Relaxed structures from a DFT study of Al substituting for Ru at the Σ5 (310)[001] symmetric tilt grain boundary in CsCl-type RuAl

They can include metastable forms and reference structures, such as a clean host or a free molecule. Learned potentials proposed many of the starting structures, and made any amorphous part.

A periodic cell (Al79Ru77), relaxed in r2SCAN with the first 24 atoms held:
156
Lattice="8.9491 0 0 0 9.4332 0 0 0 25.0331" pbc="T T T"
Ru 1.492 8.683 0.612
Ru 4.475 8.683 0.612
Ru 7.458 8.683 0.612
Al 0 4.099 0.861
Al 2.983 4.099 0.861
Al 5.966 4.099 0.861
Ru 1.492 5.923 1.692
Ru 4.475 5.923 1.692
Ru 7.458 5.923 1.692
Al 0 0.98 1.961
Al 2.983 0.98 1.961
Al 5.966 0.98 1.961
Al 0 8.631 23.527
Al 2.983 8.631 23.527
Al 5.966 8.631 23.527
Ru 1.492 3.82 23.87
Ru 4.475 3.82 23.87
Ru 7.458 3.82 23.87
Al 0 1.786 24.472
Al 2.983 1.786 24.472
Al 5.966 1.786 24.472
Ru 0 6.539 24.729
Ru 2.983 6.539 24.729
Ru 5.966 6.539 24.729
Ru 1.492 2.961 2.539
Ru 4.475 2.96 2.537
Ru 7.458 2.96 2.537
Al 0.002 7.749 2.629
Al 2.981 7.749 2.63
Al 5.966 7.749 2.63
Al 0.001 4.811 3.617
Al 2.982 4.811 3.617
Al 5.966 4.811 3.616
Ru 1.492 0.104 3.676
Ru 4.472 0.105 3.674
Ru 7.46 0.105 3.674
Al 0.003 2.034 4.533
Al 2.981 2.034 4.533
Al 5.967 2.033 4.531
Ru 1.491 6.715 4.485
Ru 4.471 6.716 4.48
Ru 7.461 6.716 4.481
Ru 1.492 3.88 5.483
Ru 4.474 3.874 5.476
Ru 7.459 3.874 5.477
Al 0.006 8.56 5.532
Al 2.978 8.56 5.531
Al 5.967 8.571 5.505
Ru 4.472 1.048 6.417
Ru 7.462 1.047 6.417
Ru 1.493 1.052 6.426
Al 0.005 5.785 6.376
Al 2.979 5.785 6.376
Al 5.966 5.78 6.358
Al 0.005 2.903 7.374
Al 2.98 2.904 7.374
Al 5.967 2.893 7.372
Ru 1.492 7.633 7.391
Ru 4.5 7.639 7.353
Ru 7.434 7.639 7.354
Ru 4.486 4.819 8.248
Ru 7.449 4.819 8.248
Al 0.003 0.099 8.284
Al 2.983 0.098 8.284
Al 5.967 0.099 8.281
Ru 1.492 4.852 8.336
Al 3.075 6.677 9.153
Al 8.86 6.676 9.153
Ru 1.493 1.977 9.326
Ru 4.495 1.954 9.322
Ru 7.441 1.953 9.322
Al 5.967 6.626 9.265
Al 3.057 3.853 9.979
Al 5.967 3.941 10.035
Al 8.878 3.853 9.979
Ru 1.493 8.404 10.227
Ru 4.474 8.485 10.182
Ru 7.462 8.485 10.182
Al 0.024 0.823 10.983
Al 2.963 0.824 10.982
Al 5.968 0.802 11.011
Al 1.494 5.717 11.082
Ru 4.343 5.634 11.367
Ru 7.591 5.633 11.37
Al 5.968 7.639 11.942
Al 3.072 7.787 12.041
Al 8.863 7.787 12.042
Ru -0.001 2.894 12.235
Ru 2.985 2.894 12.235
Ru 5.967 2.878 12.231
Ru 1.494 0.721 13.14
Ru 4.46 0.729 13.122
Ru 7.477 0.728 13.122
Al 0.035 5.348 13.444
Al 2.954 5.348 13.444
Al 5.966 5.324 13.354
Ru 1.493 3.489 14.246
Ru 4.475 3.504 14.23
Ru 7.461 3.505 14.229
Al 0.025 8.425 14.531
Al 2.963 8.425 14.532
Al 5.968 8.437 14.478
Ru 1.494 6.457 15.139
Ru 4.481 6.459 15.08
Ru 7.455 6.459 15.077
Al 2.989 1.664 15.168
Al 5.968 1.67 15.155
Al 8.947 1.664 15.168
Al -0.001 4.607 16.171
Al 2.987 4.607 16.172
Al 5.968 4.617 16.153
Ru 1.494 9.324 16.244
Ru 4.481 9.318 16.212
Ru 7.455 9.318 16.211
Ru 1.494 2.701 17.027
Ru 4.48 2.705 17.016
Ru 7.456 2.705 17.016
Al 2.994 7.39 17.091
Al 5.968 7.39 17.069
Al 8.941 7.39 17.09
Ru 1.493 5.545 18.041
Ru 4.479 5.548 18.024
Ru 7.457 5.548 18.023
Al 2.994 0.873 18.085
Al 5.968 0.87 18.076
Al 8.941 0.873 18.085
Al 2.989 3.626 18.903
Al 5.967 3.628 18.9
Al 8.945 3.626 18.903
Ru 1.492 8.386 18.965
Ru 4.479 8.384 18.962
Ru 7.455 8.384 18.962
Ru 1.492 1.801 19.941
Ru 4.477 1.802 19.939
Ru 7.456 1.802 19.939
Al 2.987 6.538 19.923
Al 5.967 6.536 19.92
Al 8.947 6.538 19.923
Ru 1.492 4.601 20.772
Ru 4.476 4.603 20.769
Ru 7.457 4.604 20.769
Al 2.985 9.312 20.826
Al 5.967 9.313 20.828
Al 8.948 9.312 20.826
Al 2.985 2.823 21.824
Al 5.967 2.824 21.824
Al 8.947 2.823 21.824
Ru 1.492 7.443 21.879
Ru 4.475 7.444 21.878
Ru 7.458 7.444 21.878
Al 0 5.483 22.537
Al 2.984 5.483 22.537
Al 5.966 5.484 22.537
Ru 1.492 0.951 22.704
Ru 4.475 0.951 22.704
Ru 7.458 0.951 22.705

A periodic cell (Al79Ru77), relaxed in r2SCAN with the first 24 atoms held:
156
Lattice="8.9491 0 0 0 9.4332 0 0 0 25.0331" pbc="T T T"
Ru 1.492 8.683 0.612
Ru 4.475 8.683 0.612
Ru 7.458 8.683 0.612
Al 0 4.099 0.861
Al 2.983 4.099 0.861
Al 5.966 4.099 0.861
Ru 1.492 5.923 1.692
Ru 4.475 5.923 1.692
Ru 7.458 5.923 1.692
Al 0 0.98 1.961
Al 2.983 0.98 1.961
Al 5.966 0.98 1.961
Al 0 8.631 23.527
Al 2.983 8.631 23.527
Al 5.966 8.631 23.527
Ru 1.492 3.82 23.87
Ru 4.475 3.82 23.87
Ru 7.458 3.82 23.87
Al 0 1.786 24.472
Al 2.983 1.786 24.472
Al 5.966 1.786 24.472
Ru 0 6.539 24.729
Ru 2.983 6.539 24.729
Ru 5.966 6.539 24.729
Ru 1.492 2.955 2.531
Ru 4.474 2.958 2.531
Ru 7.459 2.958 2.531
Al 0.001 7.749 2.632
Al 2.983 7.749 2.632
Al 5.966 7.747 2.635
Al 0.002 4.803 3.619
Al 2.981 4.804 3.619
Al 5.966 4.81 3.618
Ru 1.492 0.094 3.684
Ru 4.473 0.098 3.682
Ru 7.459 0.098 3.682
Al 0.008 2.034 4.526
Al 2.976 2.034 4.525
Al 5.966 2.046 4.504
Ru 1.491 6.712 4.495
Ru 4.467 6.71 4.484
Ru 7.465 6.71 4.485
Ru 1.492 3.872 5.483
Ru 4.474 3.868 5.479
Ru 7.458 3.868 5.48
Al 5.966 8.528 5.54
Al 0.005 8.543 5.554
Al 2.978 8.542 5.554
Ru 1.493 1.037 6.427
Ru 4.493 1.043 6.384
Ru 7.44 1.042 6.384
Al 0 5.785 6.382
Al 2.984 5.785 6.382
Al 5.966 5.79 6.366
Al 0 2.871 7.378
Al 2.985 2.872 7.378
Al 5.966 2.851 7.381
Ru 4.475 7.616 7.411
Ru 7.458 7.616 7.412
Ru 1.492 7.643 7.526
Al 3.058 0.16 8.204
Al 8.876 0.16 8.203
Ru 1.492 4.796 8.247
Ru 4.494 4.761 8.224
Ru 7.44 4.761 8.224
Al 5.967 0.107 8.281
Al 3.086 6.489 9.24
Al 8.848 6.489 9.24
Al 5.967 6.582 9.275
Ru 1.493 1.897 9.376
Ru 4.469 1.95 9.358
Ru 7.466 1.95 9.358
Al 0.014 3.912 10.018
Al 2.971 3.912 10.018
Al 5.967 3.911 10.019
Al 1.492 8.371 9.994
Ru 4.4 8.47 10.182
Ru 7.536 8.47 10.182
Al 5.968 0.775 11.014
Al -0.001 0.818 11.061
Al 2.988 0.817 11.06
Ru 4.47 5.61 11.323
Ru 7.464 5.609 11.323
Ru 1.493 5.773 11.273
Al 5.968 7.633 11.923
Al 3.059 7.647 12.051
Al 8.875 7.646 12.051
Ru 0.011 2.911 12.238
Ru 2.974 2.911 12.238
Ru 5.965 2.886 12.221
Ru 4.464 0.747 13.144
Ru 7.471 0.748 13.144
Ru 1.494 0.832 13.198
Al 0.031 5.321 13.357
Al 2.956 5.321 13.357
Al 5.967 5.334 13.366
Ru 4.477 3.518 14.226
Ru 7.457 3.518 14.225
Ru 1.493 3.517 14.256
Al 0.02 8.482 14.508
Al 2.967 8.481 14.509
Al 5.968 8.453 14.472
Ru 4.466 6.487 15.037
Ru 7.47 6.487 15.036
Ru 1.493 6.487 15.063
Al 2.998 1.695 15.191
Al 5.968 1.688 15.161
Al 8.937 1.695 15.19
Al 2.99 4.639 16.146
Al 5.968 4.646 16.136
Al 8.945 4.638 16.146
Ru 1.493 9.344 16.237
Ru 4.483 9.332 16.214
Ru 7.453 9.332 16.214
Ru 1.493 2.726 17.025
Ru 4.482 2.73 17.018
Ru 7.454 2.73 17.017
Al 5.968 7.399 17.048
Al 2.987 7.403 17.06
Al 8.948 7.403 17.059
Ru 1.493 5.566 18.014
Ru 4.478 5.567 18.01
Ru 7.457 5.567 18.01
Al 2.993 0.892 18.08
Al 5.968 0.89 18.075
Al 8.941 0.892 18.08
Al 2.986 3.647 18.897
Al 5.967 3.648 18.898
Al 8.947 3.646 18.897
Ru 4.477 8.395 18.95
Ru 7.456 8.394 18.95
Ru 1.492 8.395 18.952
Ru 1.492 1.814 19.937
Ru 4.476 1.815 19.937
Ru 7.457 1.815 19.937
Al 0 6.547 19.913
Al 2.984 6.547 19.913
Al 5.967 6.547 19.913
Ru 1.492 4.612 20.764
Ru 4.475 4.613 20.764
Ru 7.458 4.613 20.764
Al -0.001 9.32 20.82
Al 2.984 9.32 20.82
Al 5.966 9.32 20.821
Al 0 2.83 21.822
Al 2.983 2.83 21.822
Al 5.967 2.831 21.823
Ru 1.492 7.451 21.872
Ru 4.475 7.451 21.871
Ru 7.458 7.451 21.871
Al 0 5.49 22.534
Al 2.983 5.49 22.534
Al 5.966 5.49 22.534
Ru 1.492 0.953 22.702
Ru 4.475 0.954 22.701
Ru 7.458 0.954 22.701

A slab (Al79Ru77, net moment 5.2 μB), relaxed in r2SCAN with the first 24 atoms held:
156
Lattice="8.9491 0 0 0 9.4332 0 0 0 37.64" pbc="T T F"
Al 0.002 8.624 17.707
Al 2.985 8.624 17.707
Al 5.968 8.624 17.707
Ru 1.493 3.805 18.046
Ru 4.476 3.805 18.046
Ru 7.459 3.805 18.046
Al 0.002 1.776 18.647
Al 2.985 1.776 18.647
Al 5.968 1.776 18.647
Ru 0.002 6.536 18.913
Ru 2.985 6.536 18.913
Ru 5.968 6.536 18.913
Ru 1.493 8.679 19.827
Ru 4.476 8.679 19.827
Ru 7.459 8.679 19.827
Al 0.002 4.094 20.071
Al 2.985 4.094 20.071
Al 5.968 4.094 20.071
Ru 1.493 5.921 20.908
Ru 4.476 5.921 20.908
Ru 7.459 5.921 20.908
Al 0.002 0.979 21.171
Al 2.985 0.979 21.171
Al 5.968 0.979 21.171
Ru 3.066 2.653 6.486
Ru 5.889 2.652 6.487
Al 0.004 2.61 6.589
Ru 1.536 0.857 7.48
Ru 4.478 0.896 7.5
Ru 7.422 0.857 7.481
Al 2.987 5.425 7.622
Al 5.967 5.424 7.623
Al 0.003 5.42 7.673
Ru 4.477 3.569 8.348
Ru 1.507 3.597 8.356
Ru 7.449 3.597 8.355
Al 0.002 8.396 8.437
Al 2.981 8.392 8.46
Al 5.974 8.392 8.459
Ru 1.499 6.503 9.264
Ru 4.478 6.483 9.263
Ru 7.456 6.502 9.264
Al 0.003 1.722 9.388
Al 2.964 1.724 9.421
Al 5.991 1.725 9.421
Al 0.003 4.626 10.324
Al 2.969 4.619 10.32
Al 5.986 4.619 10.32
Ru 1.491 9.296 10.33
Ru 4.478 9.297 10.319
Ru 7.463 9.296 10.33
Ru 1.486 2.724 11.222
Ru 4.477 2.73 11.209
Ru 7.467 2.725 11.222
Al 0.002 7.413 11.228
Al 2.985 7.415 11.228
Al 5.969 7.414 11.228
Al 0.002 0.844 12.201
Al 2.987 0.847 12.199
Al 5.967 0.847 12.199
Ru 1.494 5.555 12.197
Ru 4.477 5.552 12.187
Ru 7.46 5.555 12.197
Al 0.002 3.641 13.097
Al 2.985 3.64 13.09
Al 5.966 3.64 13.09
Ru 1.495 8.381 13.124
Ru 4.476 8.383 13.122
Ru 7.458 8.381 13.125
Ru 1.494 1.788 14.086
Ru 4.476 1.789 14.085
Ru 7.457 1.788 14.086
Al 0.002 6.533 14.091
Al 2.988 6.531 14.088
Al 5.964 6.531 14.088
Ru 1.494 4.601 14.953
Ru 4.476 4.601 14.953
Ru 7.458 4.601 14.953
Al 0.002 9.31 14.996
Al 2.986 9.31 14.996
Al 5.967 9.31 14.996
Al 0.002 2.809 15.983
Al 2.985 2.81 15.985
Al 5.967 2.81 15.986
Ru 1.492 7.44 16.045
Ru 4.476 7.44 16.048
Ru 7.46 7.44 16.044
Al 0.001 5.48 16.719
Al 2.985 5.48 16.72
Al 5.967 5.48 16.72
Ru 1.493 0.943 16.872
Ru 4.477 0.942 16.874
Ru 7.46 0.943 16.872
Ru 1.493 2.96 21.759
Ru 4.476 2.959 21.757
Ru 7.46 2.959 21.758
Al 0.002 7.744 21.86
Al 2.985 7.744 21.86
Al 5.967 7.744 21.86
Al 0.002 4.818 22.831
Al 2.985 4.818 22.831
Al 5.968 4.818 22.831
Ru 1.493 0.104 22.896
Ru 4.476 0.104 22.896
Ru 7.459 0.104 22.896
Ru 1.493 6.716 23.721
Ru 4.476 6.716 23.721
Ru 7.459 6.716 23.721
Al 0.002 2.025 23.753
Al 2.985 2.025 23.753
Al 5.968 2.025 23.753
Ru 1.494 3.871 24.693
Ru 4.477 3.871 24.693
Ru 7.46 3.871 24.693
Al 0.002 8.561 24.753
Al 2.985 8.561 24.753
Al 5.968 8.561 24.753
Al 0.003 5.782 25.607
Al 2.986 5.782 25.607
Al 5.969 5.782 25.607
Ru 1.494 1.042 25.653
Ru 4.477 1.042 25.653
Ru 7.46 1.042 25.653
Al 0.003 2.914 26.589
Al 2.986 2.914 26.589
Al 5.969 2.914 26.589
Ru 1.494 7.639 26.611
Ru 4.477 7.639 26.611
Ru 7.46 7.639 26.611
Al 0.004 0.091 27.541
Al 2.987 0.091 27.541
Al 5.97 0.091 27.541
Ru 1.495 4.809 27.464
Ru 4.478 4.809 27.464
Ru 7.461 4.809 27.464
Ru 1.496 2.013 28.548
Ru 4.479 2.013 28.548
Ru 7.462 2.013 28.548
Al 0.003 6.653 28.464
Al 2.986 6.653 28.464
Al 5.969 6.653 28.464
Al 0.004 3.894 29.334
Al 2.986 3.894 29.334
Al 5.97 3.894 29.334
Ru 1.495 8.554 29.495
Ru 4.479 8.554 29.495
Ru 7.462 8.554 29.495
Al 0.003 0.944 30.169
Al 2.986 0.944 30.169
Al 5.969 0.944 30.169
Ru 1.496 5.667 30.341
Ru 4.479 5.667 30.341
Ru 7.462 5.667 30.341
Al 0.003 7.441 31.14
Al 2.986 7.441 31.14
Al 5.969 7.441 31.14
